Relaxed crystal structures

YSbSe3 (P21/m), relaxed in r2SCAN+D4:
{"group": "P2_1/m", "cell": {"a": 7.24, "b": 4.049, "c": 9.77, "beta": 90.32}, "sites": [["Y", "2e", 0.0745, 0.25, 0.1821], ["Sb", "2e", 0.4127, 0.25, 0.7982], ["Se", "2e", 0.0996, 0.25, 0.6595], ["Se", "2e", 0.4207, 0.25, 0.3403], ["Se", "2e", 0.7718, 0.25, 0.9922]]}

YSbSe3 (Pnma), relaxed in r2SCAN+D4:
{"group": "Pnma", "cell": {"a": 11.584, "b": 3.926, "c": 11.497}, "sites": [["Sb", "4c", 0.5351, 0.25, 0.2054], ["Y", "4c", 0.6848, 0.75, 0.5039], ["Se", "4c", 0.6284, 0.75, 0.0575], ["Se", "4c", 0.7263, 0.25, 0.322], ["Se", "4c", 0.4618, 0.75, 0.3777]]}

Hf3Se5 (P31m), relaxed in r2SCAN+D4:
{"group": "P31m", "cell": {"a": 6.337, "c": 6.369}, "sites": [["Hf", "3c", 0.3487, 0, 0], ["Se", "2b", "1/3", "2/3", 0.2619], ["Se", "3c", 0.6709, 0, 0.7536]]}

Hf3Se5 (P31m), relaxed in vdW-DF-cx:
{"group": "P31m", "cell": {"a": 6.247, "c": 6.21}, "sites": [["Hf", "3c", 0.3484, 0, 0], ["Se", "2b", "1/3", "2/3", 0.2732], ["Se", "3c", 0.6705, 0, 0.7415]]}
